Relaxed point defects in Zn3Tl2Mo6O16 (R-3m)

Each is one defect in a periodic cell, named by the atoms that it adds and removes. Nearby atoms may have rearranged, and its site needn't be the most stable one. Unless it was free, the lattice is the bulk crystal's, which may come from another functional.

One O vacancy (Mo18O47Tl6Zn9, charge +2), loosely relaxed in r2SCAN+rVV10:
80
Lattice="-8.6473 -4.9925 0 -8.6473 4.9925 0 0 3.3283 -12.2081" pbc="T T T"
Zn -11.516 3.316 -12.203
Zn -11.626 0.039 -11.493
Zn -5.732 -0.024 -11.468
Zn -8.734 5.049 -11.495
O -2.871 1.632 -11.019
O -14.382 1.663 -11.018
O -8.65 1.661 -11.035
O -9.982 -0.797 -10.838
O -7.188 4.043 -10.839
O -4.502 4.069 -10.796
O -8.661 6.848 -10.793
O -7.281 -0.875 -10.695
O -5.77 1.743 -10.694
O -11.51 1.781 -10.693
O -12.83 4.074 -10.73
O -10.185 4.077 -10.696
Mo -8.744 0.114 -9.649
Mo -15.661 2.403 -9.574
Mo -4.15 2.371 -9.575
Mo -1.622 2.38 -9.566
Mo -7.357 2.515 -9.648
Mo -5.758 5.199 -9.566
Mo -13.136 2.391 -9.535
Mo -9.895 2.38 -9.533
Mo -11.525 5.18 -9.537
O -8.632 -1.595 -8.622
O -11.512 3.313 -8.571
O -5.821 3.271 -8.622
O -2.886 3.326 -8.459
O -7.21 5.82 -8.462
O -13.011 0.813 -8.4
O -9.981 0.793 -8.369
O -4.3 0.851 -8.391
O -8.563 3.248 -8.369
O -14.421 3.29 -8.388
O -10.097 5.861 -8.401
Tl -11.521 -0.038 -6.47
Tl -8.617 5.005 -6.471
Tl -5.71 -0.032 -6.356
Tl -8.678 -1.675 -5.607
Tl -11.525 3.316 -5.613
Tl -5.774 3.367 -5.611
O -10.109 -2.504 -3.792
O -7.183 -2.51 -3.806
O -14.406 0.027 -3.793
O -8.651 0.024 -3.806
O -2.875 0.039 -3.82
O -12.991 2.473 -3.799
O -10.074 2.481 -3.815
O -7.238 2.476 -3.821
O -4.301 2.494 -3.812
O -11.531 0.001 -3.609
O -5.761 -0.006 -3.642
O -8.646 4.998 -3.614
Mo -11.534 -1.861 -2.651
Mo -5.764 -1.873 -2.653
Mo -15.678 0.936 -2.652
Mo -9.918 0.931 -2.656
Mo -7.382 0.933 -2.655
Mo -4.145 0.938 -2.668
Mo -8.651 3.127 -2.668
Mo -13.138 0.929 -2.634
Mo -1.614 0.93 -2.647
O -7.08 -0.764 -1.45
O -4.437 -0.764 -1.46
O -5.764 1.531 -1.47
O -9.975 4.223 -1.462
O -7.321 4.222 -1.455
O -8.642 -3.471 -1.44
O -12.844 -0.764 -1.43
O -10.211 -0.759 -1.44
O -11.524 1.52 -1.434
O -14.414 1.665 -1.183
O -8.65 1.674 -1.203
O -2.895 1.663 -1.198
Zn -8.648 -1.661 -0.786
Zn -11.53 3.326 -0.79
Zn -5.762 3.326 -0.791
Zn -5.749 -0.011 -0.062
Zn -8.631 4.978 -0.058

One Zn vacancy (Mo18O48Tl6Zn8, charge -2), loosely relaxed in r2SCAN+rVV10:
80
Lattice="-8.6473 -4.9925 0 -8.6473 4.9925 0 0 3.3283 -12.2081" pbc="T T T"
Zn -5.797 -0.024 -11.45
Zn -11.486 -0.023 -11.449
Zn -8.641 5.03 -11.449
O -8.639 1.63 -11.032
O -14.426 1.674 -11.035
O -2.849 1.674 -11.031
O -11.516 1.793 -10.777
O -5.765 1.79 -10.776
O -12.857 4.087 -10.774
O -10.197 4.097 -10.776
O -7.084 4.098 -10.773
O -4.426 4.086 -10.778
O -10.024 -0.869 -10.58
O -7.26 -0.871 -10.586
O -8.639 6.724 -10.588
Mo -8.638 0.17 -9.557
Mo -15.693 2.404 -9.566
Mo -13.149 2.402 -9.567
Mo -9.913 2.376 -9.575
Mo -7.368 2.374 -9.567
Mo -4.134 2.406 -9.574
Mo -1.582 2.403 -9.556
Mo -11.507 5.192 -9.568
Mo -5.77 5.195 -9.569
O -11.523 3.322 -8.613
O -5.758 3.326 -8.614
O -8.635 -1.671 -8.541
O -12.948 0.819 -8.46
O -4.32 0.827 -8.456
O -8.641 3.326 -8.453
O -10.031 0.893 -8.354
O -7.238 0.888 -8.357
O -2.907 3.247 -8.355
O -14.373 3.25 -8.355
O -10.155 5.824 -8.359
O -7.118 5.83 -8.357
Tl -11.521 -0.007 -6.589
Tl -5.738 0.002 -6.589
Tl -8.63 4.971 -6.592
Tl -8.661 -1.639 -5.623
Tl -11.553 3.331 -5.626
Tl -5.769 3.337 -5.625
O -10.173 -2.499 -3.856
O -7.136 -2.493 -3.856
O -14.384 0.084 -3.86
O -2.918 0.081 -3.86
O -10.053 2.444 -3.859
O -7.26 2.439 -3.862
O -8.65 0.005 -3.763
O -12.971 2.504 -3.758
O -4.343 2.513 -3.753
O -8.654 5 -3.672
O -11.532 0.006 -3.6
O -5.769 0.009 -3.6
Mo -15.707 0.928 -2.657
Mo -8.653 3.158 -2.655
Mo -11.52 -1.863 -2.645
Mo -5.785 -1.862 -2.646
Mo -13.157 0.926 -2.64
Mo -4.142 0.93 -2.647
Mo -1.597 0.926 -2.649
Mo -9.92 0.958 -2.647
Mo -7.381 0.956 -2.64
O -8.651 -3.393 -1.626
O -10.031 4.202 -1.628
O -7.267 4.2 -1.635
O -12.864 -0.753 -1.436
O -10.205 -0.766 -1.442
O -7.094 -0.766 -1.438
O -4.434 -0.755 -1.44
O -11.525 1.542 -1.439
O -5.775 1.539 -1.439
O -14.441 1.657 -1.183
O -8.652 1.7 -1.18
O -2.864 1.658 -1.181
Zn -8.649 -1.7 -0.765
Zn -11.494 3.356 -0.764
Zn -5.804 3.355 -0.768
Zn -11.526 0.005 -0.004
Zn -5.764 0.002 -0.004

One Tl vacancy (Mo18O48Tl5Zn9, charge -1), loosely relaxed in r2SCAN+rVV10:
80
Lattice="-8.6473 -4.9925 0 -8.6473 4.9925 0 0 3.3283 -12.2081" pbc="T T T"
Zn -11.525 -0.008 -11.439
Zn -5.762 -0.01 -11.439
Zn -8.642 4.985 -11.439
O -14.406 1.657 -11.029
O -8.648 1.656 -11.029
O -2.88 1.661 -11.029
O -9.965 -0.91 -10.763
O -7.32 -0.911 -10.762
O -11.524 1.794 -10.768
O -5.765 1.789 -10.765
O -12.846 4.088 -10.767
O -10.202 4.089 -10.766
O -7.086 4.079 -10.767
O -4.437 4.082 -10.768
O -8.641 6.786 -10.762
Mo -8.65 0.198 -9.558
Mo -15.675 2.388 -9.565
Mo -13.138 2.371 -9.553
Mo -9.911 2.384 -9.561
Mo -7.377 2.39 -9.566
Mo -4.143 2.39 -9.56
Mo -1.618 2.391 -9.557
Mo -11.529 5.185 -9.567
Mo -5.745 5.191 -9.555
O -8.65 -1.668 -8.57
O -11.523 3.324 -8.606
O -5.764 3.316 -8.606
O -12.988 0.835 -8.404
O -10.048 0.846 -8.397
O -7.222 0.838 -8.414
O -4.297 0.833 -8.404
O -14.408 3.285 -8.407
O -8.64 3.294 -8.404
O -2.879 3.276 -8.396
O -10.106 5.825 -8.415
O -7.172 5.833 -8.41
Tl -5.831 -0.059 -6.523
Tl -8.632 5.066 -6.526
Tl -10.082 -0.841 -6.103
Tl -11.537 3.246 -5.695
Tl -5.695 3.377 -5.695
O -10.125 -2.518 -3.824
O -7.183 -2.508 -3.815
O -14.411 0.034 -3.811
O -8.646 0.042 -3.822
O -2.885 0.025 -3.817
O -12.998 2.479 -3.809
O -10.064 2.486 -3.803
O -7.23 2.486 -3.813
O -4.304 2.482 -3.804
O -11.522 -0.007 -3.647
O -5.759 0.004 -3.611
O -8.649 4.991 -3.612
Mo -11.522 -1.874 -2.658
Mo -5.78 -1.873 -2.663
Mo -15.681 0.95 -2.665
Mo -13.145 0.932 -2.652
Mo -9.907 0.928 -2.661
Mo -7.381 0.929 -2.658
Mo -4.144 0.931 -2.651
Mo -1.616 0.937 -2.658
Mo -8.644 3.131 -2.652
O -8.649 -3.465 -1.451
O -12.851 -0.762 -1.456
O -10.207 -0.764 -1.455
O -7.088 -0.763 -1.451
O -4.44 -0.759 -1.452
O -11.531 1.527 -1.457
O -5.76 1.53 -1.454
O -9.971 4.225 -1.453
O -7.325 4.225 -1.452
O -14.413 1.663 -1.189
O -8.644 1.661 -1.191
O -2.876 1.664 -1.185
Zn -8.647 -1.663 -0.777
Zn -11.531 3.327 -0.779
Zn -5.763 3.331 -0.778
Zn -11.528 -0.001 -0.005
Zn -5.763 -0.004 -0.005
Zn -8.642 4.985 -0.006

One Mo vacancy (Mo17O48Tl6Zn9, charge -2), loosely relaxed in r2SCAN+rVV10:
80
Lattice="-8.6473 -4.9925 0 -8.6473 4.9925 0 0 3.3283 -12.2081" pbc="T T T"
Zn -5.759 3.323 -12.182
Zn -8.642 8.309 -12.183
Zn -11.477 3.295 -12.138
Zn -5.826 0.033 -11.397
Zn -11.513 0.053 -11.4
Zn -8.687 4.946 -11.401
O -14.44 1.644 -11.03
O -2.884 1.692 -11.033
O -8.535 1.596 -10.915
O -11.742 1.821 -10.879
O -10.333 4.261 -10.881
O -9.977 -0.906 -10.778
O -7.349 -0.939 -10.784
O -5.748 1.835 -10.78
O -7.091 4.094 -10.776
O -4.431 4.107 -10.761
O -8.658 6.77 -10.759
O -12.932 4.133 -10.748
Mo -15.682 2.378 -9.573
Mo -13.094 2.404 -9.587
Mo -4.138 2.399 -9.573
Mo -1.628 2.377 -9.574
Mo -11.516 5.141 -9.591
Mo -5.757 5.204 -9.573
Mo -8.731 0.209 -9.493
Mo -7.434 2.459 -9.489
O -8.629 -1.646 -8.608
O -5.775 3.294 -8.607
O -11.723 3.438 -8.57
O -10.015 0.741 -8.521
O -7.161 0.801 -8.494
O -8.536 3.302 -8.513
O -12.977 0.857 -8.397
O -4.326 0.857 -8.441
O -14.439 3.31 -8.439
O -2.881 3.276 -8.375
O -10.117 5.81 -8.399
O -7.164 5.842 -8.376
Tl -11.517 0.034 -6.65
Tl -5.711 -0.036 -6.706
Tl -8.678 4.965 -6.647
Tl -11.548 3.331 -5.728
Tl -8.642 -1.66 -5.644
Tl -5.767 3.323 -5.638
O -10.115 -2.521 -3.803
O -7.184 -2.51 -3.789
O -14.414 0.037 -3.796
O -8.638 0.033 -3.807
O -2.874 0.03 -3.799
O -13.005 2.479 -3.799
O -10.056 2.481 -3.798
O -7.224 2.472 -3.794
O -4.298 2.479 -3.792
O -11.525 -0.006 -3.607
O -5.76 -0.004 -3.596
O -8.641 4.991 -3.601
Mo -11.522 -1.864 -2.633
Mo -5.764 -1.864 -2.634
Mo -15.682 0.932 -2.632
Mo -13.135 0.928 -2.63
Mo -9.913 0.926 -2.64
Mo -7.372 0.918 -2.63
Mo -4.143 0.926 -2.64
Mo -1.603 0.929 -2.632
Mo -8.643 3.123 -2.641
O -12.85 -0.767 -1.467
O -10.171 -0.785 -1.463
O -4.429 -0.773 -1.45
O -11.525 1.527 -1.472
O -7.308 4.22 -1.452
O -8.645 -3.447 -1.441
O -7.107 -0.777 -1.441
O -5.757 1.525 -1.445
O -9.965 4.219 -1.447
O -14.412 1.665 -1.175
O -8.638 1.658 -1.184
O -2.872 1.654 -1.182
Zn -11.52 3.308 -0.736
Zn -5.742 3.327 -0.735
Zn -8.651 -1.666 -0.633

One Mo vacancy (Mo17O48Tl6Zn9, charge -1, atomic moments summing to 0.9 μB), loosely relaxed in r2SCAN+rVV10:
80
Lattice="-8.6473 -4.9925 0 -8.6473 4.9925 0 0 3.3283 -12.2081" pbc="T T T"
Zn -17.289 3.326 -12.193
Zn -11.469 3.288 -12.172
Zn -5.766 3.318 -12.193
Zn -11.508 0.032 -11.418
Zn -5.827 0.033 -11.4
Zn -8.669 4.952 -11.418
O -14.442 1.674 -11.028
O -2.912 1.677 -11.027
O -8.544 1.601 -10.909
O -11.733 1.81 -10.885
O -10.321 4.256 -10.888
O -9.984 -0.92 -10.768
O -7.356 -0.935 -10.779
O -5.755 1.84 -10.778
O -12.924 4.127 -10.752
O -7.084 4.106 -10.768
O -4.434 4.113 -10.755
O -8.665 6.769 -10.753
Mo -15.706 2.382 -9.578
Mo -13.053 2.39 -9.617
Mo -4.157 2.422 -9.58
Mo -1.631 2.377 -9.567
Mo -11.481 5.105 -9.619
Mo -5.763 5.21 -9.568
Mo -8.738 0.213 -9.493
Mo -7.442 2.462 -9.491
O -8.633 -1.66 -8.608
O -5.765 3.307 -8.608
O -11.758 3.457 -8.58
O -10.023 0.733 -8.519
O -7.171 0.807 -8.495
O -4.34 0.874 -8.505
O -14.46 3.313 -8.496
O -8.533 3.312 -8.512
O -12.97 0.856 -8.414
O -2.884 3.285 -8.389
O -10.113 5.802 -8.415
O -7.175 5.84 -8.389
Tl -5.684 -0.044 -6.719
Tl -11.52 0.028 -6.604
Tl -8.673 4.968 -6.603
Tl -11.539 3.323 -5.652
Tl -8.635 -1.656 -5.624
Tl -5.77 3.323 -5.616
O -10.112 -2.522 -3.803
O -7.183 -2.51 -3.788
O -14.411 0.034 -3.791
O -8.637 0.033 -3.804
O -2.873 0.026 -3.795
O -13.001 2.478 -3.791
O -10.058 2.481 -3.79
O -7.223 2.475 -3.789
O -4.297 2.479 -3.791
O -11.523 -0.006 -3.601
O -5.76 -0.004 -3.598
O -8.64 4.99 -3.595
Mo -11.52 -1.869 -2.634
Mo -5.765 -1.866 -2.63
Mo -15.677 0.934 -2.628
Mo -13.137 0.928 -2.624
Mo -9.907 0.926 -2.635
Mo -7.373 0.92 -2.628
Mo -4.142 0.927 -2.638
Mo -1.605 0.931 -2.629
Mo -8.641 3.121 -2.634
O -12.844 -0.768 -1.459
O -10.17 -0.786 -1.455
O -11.522 1.523 -1.461
O -8.645 -3.448 -1.439
O -7.106 -0.777 -1.439
O -4.431 -0.77 -1.447
O -5.756 1.523 -1.438
O -9.964 4.221 -1.438
O -7.312 4.222 -1.446
O -14.411 1.665 -1.168
O -8.636 1.656 -1.179
O -2.872 1.654 -1.179
Zn -5.743 3.328 -0.751
Zn -11.522 3.309 -0.749
Zn -8.644 -1.67 -0.637

One interstitial O atom (Mo18O49Tl6Zn9, charge -2), loosely relaxed in r2SCAN+rVV10:
82
Lattice="-8.6473 -4.9925 0 -8.6473 4.9925 0 0 3.3283 -12.2081" pbc="T T T"
Zn -5.764 3.364 -12.147
Zn -5.759 -0.045 -11.465
Zn -11.615 0.028 -11.343
Zn -8.551 5.018 -11.345
O -14.394 1.557 -10.954
O -8.65 1.64 -11.043
O -2.86 1.646 -11.041
O -11.457 1.868 -10.857
O -10.017 -0.884 -10.755
O -7.319 -0.922 -10.801
O -5.758 1.737 -10.796
O -12.839 4.072 -10.809
O -10.145 4.11 -10.753
O -8.696 6.854 -10.843
O -4.476 4.045 -10.693
O -7.044 4.053 -10.678
Mo -8.676 0.169 -9.58
Mo -7.358 2.321 -9.57
Mo -4.157 2.33 -9.577
Mo -15.673 2.411 -9.565
Mo -13.128 2.42 -9.561
Mo -9.896 2.375 -9.576
Mo -1.618 2.376 -9.567
Mo -11.484 5.166 -9.579
Mo -5.756 5.146 -9.242
O -12.567 0.827 -8.768
O -7.573 5.834 -8.709
O -8.664 -1.662 -8.603
O -5.761 3.074 -8.586
O -11.491 3.337 -8.605
O -7.22 0.762 -8.436
O -4.29 0.769 -8.437
O -10.014 0.851 -8.379
O -8.603 3.242 -8.397
O -2.911 3.239 -8.388
O -10.14 5.836 -8.383
O -14.4 3.258 -8.342
O -5.726 5.278 -7.372
Tl -5.747 -0.064 -6.579
Tl -11.777 0.063 -6.641
Tl -8.422 5.039 -6.623
Tl -5.789 3.22 -5.797
Tl -8.754 -1.608 -5.698
Tl -11.475 3.363 -5.684
O -10.126 -2.507 -3.776
O -7.201 -2.491 -3.799
O -14.416 0.042 -3.836
O -8.642 0.046 -3.78
O -2.894 0.045 -3.781
O -12.993 2.497 -3.794
O -10.064 2.492 -3.778
O -7.24 2.486 -3.762
O -4.306 2.491 -3.767
O -11.526 0.004 -3.59
O -5.772 0.011 -3.58
O -8.662 4.995 -3.587
Mo -15.678 0.931 -2.663
Mo -13.157 0.927 -2.655
Mo -11.543 -1.86 -2.618
Mo -5.774 -1.862 -2.644
Mo -9.911 0.943 -2.625
Mo -7.38 0.942 -2.605
Mo -4.159 0.944 -2.614
Mo -1.627 0.939 -2.616
Mo -8.647 3.133 -2.614
O -12.877 -0.759 -1.451
O -10.195 -0.756 -1.451
O -7.304 4.231 -1.451
O -8.645 -3.461 -1.444
O -7.081 -0.761 -1.424
O -4.455 -0.762 -1.43
O -11.538 1.534 -1.445
O -5.769 1.548 -1.417
O -9.986 4.237 -1.442
O -14.419 1.654 -1.203
O -8.648 1.67 -1.143
O -2.895 1.67 -1.144
Zn -8.645 -1.662 -0.764
Zn -11.54 3.333 -0.763
Zn -5.765 3.341 -0.671
Zn -8.672 -4.974 -0.003
Zn -11.491 0.023 -0.007

One interstitial O atom (Mo18O49Tl6Zn9, charge -1, atomic moments summing to 0.9 μB), loosely relaxed in r2SCAN+rVV10:
82
Lattice="-8.6473 -4.9925 0 -8.6473 4.9925 0 0 3.3283 -12.2081" pbc="T T T"
Zn -5.763 3.344 -12.159
Zn -5.761 -0.033 -11.493
Zn -11.622 0.046 -11.343
Zn -8.541 5.036 -11.344
O -8.662 1.638 -11.047
O -2.849 1.64 -11.047
O -14.401 1.519 -10.905
O -11.464 1.895 -10.861
O -10.016 -0.869 -10.751
O -7.304 -0.932 -10.787
O -5.758 1.725 -10.786
O -12.859 4.064 -10.795
O -8.693 6.882 -10.848
O -7.049 4.022 -10.689
O -4.468 4.019 -10.698
O -10.144 4.124 -10.749
Mo -8.692 0.186 -9.574
Mo -7.372 2.31 -9.578
Mo -4.143 2.314 -9.586
Mo -9.904 2.383 -9.586
Mo -1.612 2.383 -9.58
Mo -11.466 5.179 -9.576
Mo -15.659 2.487 -9.545
Mo -13.144 2.488 -9.544
Mo -5.752 5.03 -9.224
O -12.604 0.851 -8.897
O -7.54 5.845 -8.87
O -8.644 -1.65 -8.6
O -5.758 3.06 -8.587
O -11.513 3.345 -8.602
O -7.23 0.761 -8.433
O -4.279 0.766 -8.435
O -10.043 0.86 -8.39
O -8.61 3.251 -8.409
O -2.907 3.252 -8.407
O -10.116 5.848 -8.39
O -14.402 3.258 -8.269
O -5.736 5.26 -7.406
Tl -11.776 0.079 -6.633
Tl -8.397 5.066 -6.628
Tl -5.748 -0.009 -6.527
Tl -8.738 -1.599 -5.653
Tl -5.779 3.205 -5.709
Tl -11.477 3.375 -5.645
O -10.132 -2.511 -3.776
O -7.202 -2.499 -3.802
O -14.417 0.034 -3.84
O -8.638 0.044 -3.772
O -2.899 0.042 -3.771
O -12.994 2.489 -3.8
O -10.061 2.489 -3.775
O -7.237 2.48 -3.757
O -4.31 2.485 -3.759
O -11.525 -0.004 -3.596
O -5.771 0.008 -3.576
O -8.663 4.988 -3.595
Mo -5.774 -1.869 -2.65
Mo -15.681 0.921 -2.667
Mo -13.154 0.917 -2.659
Mo -11.545 -1.863 -2.613
Mo -9.911 0.94 -2.624
Mo -7.377 0.939 -2.596
Mo -4.161 0.94 -2.605
Mo -1.626 0.937 -2.616
Mo -8.646 3.129 -2.611
O -10.196 -0.761 -1.454
O -8.642 -3.467 -1.443
O -12.883 -0.764 -1.444
O -7.08 -0.77 -1.426
O -4.457 -0.772 -1.429
O -11.542 1.527 -1.444
O -5.769 1.543 -1.403
O -9.985 4.233 -1.447
O -7.3 4.228 -1.443
O -14.419 1.647 -1.211
O -8.649 1.667 -1.137
O -2.893 1.667 -1.139
Zn -8.647 -1.665 -0.774
Zn -11.537 3.329 -0.775
Zn -5.767 3.332 -0.647
Zn -11.481 0.027 -0.022
Zn -0.041 0.021 -0.017

One interstitial Zn atom (Mo18O48Tl6Zn10, charge +2), loosely relaxed in r2SCAN+rVV10:
82
Lattice="-8.6473 -4.9925 0 -8.6473 4.9925 0 0 3.3283 -12.2081" pbc="T T T"
Zn -11.474 -0.006 -11.48
Zn -5.729 -0.035 -11.439
Zn -8.62 4.981 -11.439
O -8.648 1.626 -11.044
O -2.838 1.646 -11.044
O -14.372 1.696 -11.048
O -9.932 -0.919 -10.775
O -11.466 1.783 -10.754
O -5.724 1.783 -10.798
O -12.808 4.074 -10.767
O -10.164 4.071 -10.751
O -7.056 4.083 -10.778
O -4.395 4.082 -10.802
O -7.279 -0.942 -10.748
O -8.604 6.772 -10.749
Mo -8.624 0.167 -9.571
Mo -7.332 2.338 -9.644
Mo -15.646 2.381 -9.565
Mo -13.101 2.397 -9.57
Mo -9.884 2.387 -9.565
Mo -4.092 2.371 -9.592
Mo -1.576 2.373 -9.578
Mo -11.483 5.181 -9.579
Mo -5.682 5.197 -9.647
O -8.607 -1.691 -8.606
O -11.484 3.315 -8.606
O -5.751 3.33 -8.612
O -12.934 0.822 -8.459
O -7.175 0.815 -8.463
O -10.017 0.837 -8.406
O -4.256 0.836 -8.429
O -14.373 3.272 -8.402
O -8.547 3.259 -8.39
O -2.846 3.278 -8.427
O -10.058 5.815 -8.436
O -7.088 5.783 -8.388
Zn -7.138 4.131 -7.338
Tl -11.504 -0.071 -6.591
Tl -5.695 0.026 -6.592
Tl -9.37 5.386 -6.009
Tl -8.561 -1.475 -5.661
Tl -11.67 3.145 -5.662
Tl -5.8 3.35 -5.314
O -10.126 -2.509 -3.835
O -7.198 -2.507 -3.796
O -14.418 0.035 -3.766
O -8.659 0.042 -3.789
O -2.888 0.044 -3.842
O -13.014 2.481 -3.784
O -10.078 2.493 -3.799
O -7.242 2.483 -3.77
O -4.336 2.506 -3.838
O -11.55 0.016 -3.61
O -5.79 0.007 -3.611
O -8.659 4.998 -3.616
Mo -11.533 -1.843 -2.673
Mo -4.169 0.925 -2.677
Mo -5.787 -1.856 -2.642
Mo -13.147 0.944 -2.614
Mo -9.935 0.945 -2.643
Mo -7.396 0.927 -2.619
Mo -1.638 0.945 -2.645
Mo -15.7 0.95 -2.623
Mo -8.676 3.133 -2.625
O -8.668 -3.462 -1.454
O -12.855 -0.764 -1.463
O -10.221 -0.778 -1.468
O -4.433 -0.745 -1.478
O -5.768 1.536 -1.469
O -9.986 4.243 -1.458
O -7.096 -0.754 -1.441
O -11.541 1.526 -1.437
O -7.336 4.231 -1.445
O -14.429 1.683 -1.172
O -8.675 1.665 -1.174
O -2.917 1.683 -1.217
Zn -8.656 -1.661 -0.779
Zn -11.538 3.334 -0.779
Zn -5.766 3.333 -0.785
Zn -11.508 -0.018 -0.002
Zn -5.74 0.002 -0.025
Zn -8.63 4.976 0

One interstitial Zn atom (Mo18O48Tl6Zn10, charge +1, atomic moments summing to 0.5 μB), loosely relaxed in r2SCAN+rVV10:
82
Lattice="-8.6473 -4.9925 0 -8.6473 4.9925 0 0 3.3283 -12.2081" pbc="T T T"
Zn -11.468 -0.021 -11.475
Zn -5.711 -0.034 -11.453
Zn -8.579 4.956 -11.455
O -14.348 1.63 -11.025
O -8.583 1.626 -11.026
O -2.823 1.63 -11.048
O -9.924 -0.936 -10.763
O -7.265 -0.939 -10.759
O -11.464 1.772 -10.767
O -5.708 1.762 -10.757
O -12.796 4.068 -10.761
O -10.14 4.061 -10.768
O -7.023 4.056 -10.765
O -4.372 4.067 -10.762
O -8.587 6.753 -10.765
Mo -8.59 0.171 -9.561
Mo -15.624 2.371 -9.577
Mo -13.086 2.362 -9.561
Mo -9.863 2.36 -9.58
Mo -7.307 2.358 -9.571
Mo -4.083 2.358 -9.587
Mo -1.549 2.371 -9.595
Mo -11.475 5.148 -9.596
Mo -5.695 5.147 -9.574
O -8.596 -1.704 -8.616
O -11.466 3.302 -8.618
O -5.691 3.285 -8.617
O -12.939 0.807 -8.411
O -10.01 0.824 -8.409
O -7.171 0.817 -8.405
O -4.212 0.812 -8.405
O -2.809 3.239 -8.402
O -14.362 3.259 -8.406
O -8.587 3.295 -8.418
O -10.025 5.788 -8.42
O -7.145 5.787 -8.42
Zn -8.564 4.945 -7.282
Tl -5.756 -0.059 -6.53
Tl -11.481 0.024 -6.531
Tl -2.717 1.569 -6.043
Tl -8.441 -1.755 -5.656
Tl -11.342 3.196 -5.656
Tl -6.204 3.582 -5.74
O -4.223 2.442 -3.866
O -10.055 -2.552 -3.82
O -7.124 -2.535 -3.783
O -14.355 0 -3.788
O -8.584 -0.006 -3.809
O -2.815 0.006 -3.821
O -12.931 2.449 -3.805
O -10.011 2.451 -3.782
O -7.174 2.451 -3.787
O -11.471 -0.034 -3.61
O -5.703 -0.031 -3.61
O -8.591 4.964 -3.601
Mo -11.484 -1.897 -2.656
Mo -4.097 0.914 -2.656
Mo -5.692 -1.893 -2.642
Mo -15.618 0.902 -2.638
Mo -13.08 0.905 -2.64
Mo -9.851 0.886 -2.645
Mo -7.321 0.893 -2.642
Mo -1.554 0.901 -2.633
Mo -8.586 3.095 -2.638
O -12.794 -0.807 -1.458
O -10.146 -0.809 -1.457
O -4.373 -0.785 -1.455
O -5.696 1.507 -1.462
O -8.595 -3.489 -1.447
O -7.018 -0.792 -1.437
O -11.467 1.485 -1.44
O -9.915 4.204 -1.446
O -7.269 4.201 -1.434
O -14.346 1.636 -1.18
O -8.587 1.624 -1.183
O -2.836 1.641 -1.192
Zn -8.582 -1.69 -0.775
Zn -11.47 3.292 -0.789
Zn -5.708 3.301 -0.774
Zn -17.234 -0.028 -0.011
Zn -11.467 -0.039 -0.018
Zn -5.7 -0.021 -0.015

One interstitial Tl atom (Mo18O48Tl7Zn9, charge +1), loosely relaxed in r2SCAN+rVV10:
82
Lattice="-8.6473 -4.9925 0 -8.6473 4.9925 0 0 3.3283 -12.2081" pbc="T T T"
Zn -11.466 -0.022 -11.465
Zn -5.71 -0.037 -11.453
Zn -8.578 4.955 -11.451
O -14.347 1.632 -11.04
O -8.583 1.63 -11.041
O -2.814 1.627 -11.042
O -9.919 -0.933 -10.768
O -7.27 -0.936 -10.778
O -11.468 1.778 -10.786
O -5.695 1.76 -10.771
O -12.794 4.067 -10.767
O -10.139 4.066 -10.765
O -7.017 4.053 -10.779
O -4.368 4.057 -10.776
O -8.589 6.751 -10.763
Mo -8.584 0.169 -9.579
Mo -15.619 2.364 -9.585
Mo -13.078 2.365 -9.579
Mo -9.853 2.363 -9.588
Mo -7.312 2.355 -9.582
Mo -4.091 2.365 -9.596
Mo -1.547 2.362 -9.584
Mo -11.464 5.153 -9.585
Mo -5.695 5.157 -9.584
O -8.59 -1.7 -8.616
O -11.464 3.298 -8.616
O -5.694 3.29 -8.622
O -12.921 0.81 -8.433
O -10.002 0.815 -8.425
O -7.161 0.805 -8.425
O -4.222 0.823 -8.402
O -2.823 3.244 -8.398
O -14.35 3.26 -8.422
O -8.58 3.257 -8.426
O -10.072 5.817 -8.382
O -7.108 5.801 -8.43
Tl -5.779 -0.086 -6.593
Tl -11.468 0.057 -6.594
Tl -8.47 4.899 -6.593
Tl -2.822 1.629 -6.113
Tl -8.509 -1.638 -5.638
Tl -11.477 3.196 -5.637
Tl -5.823 3.358 -5.644
O -4.22 2.438 -3.858
O -10.072 -2.553 -3.836
O -7.132 -2.536 -3.802
O -14.364 -0.001 -3.805
O -8.592 0.003 -3.81
O -2.825 0.018 -3.839
O -12.944 2.447 -3.807
O -10.019 2.456 -3.8
O -7.184 2.454 -3.801
O -11.477 -0.031 -3.617
O -5.71 -0.026 -3.618
O -8.6 4.966 -3.609
Mo -11.48 -1.888 -2.654
Mo -5.711 -1.89 -2.652
Mo -15.628 0.902 -2.65
Mo -9.862 0.902 -2.653
Mo -4.103 0.903 -2.655
Mo -13.093 0.899 -2.648
Mo -7.325 0.901 -2.646
Mo -1.558 0.9 -2.64
Mo -8.598 3.098 -2.648
O -8.6 -3.487 -1.464
O -12.802 -0.803 -1.469
O -10.149 -0.804 -1.469
O -7.027 -0.79 -1.452
O -4.377 -0.791 -1.467
O -11.477 1.487 -1.45
O -5.704 1.507 -1.47
O -9.924 4.202 -1.459
O -7.277 4.201 -1.448
O -14.36 1.637 -1.191
O -8.595 1.631 -1.189
O -2.836 1.639 -1.2
Zn -8.587 -1.689 -0.779
Zn -11.475 3.291 -0.78
Zn -5.714 3.302 -0.778
Zn -11.47 -0.033 -0.015
Zn -5.701 -0.03 -0.017
Zn -8.594 4.963 -0.009
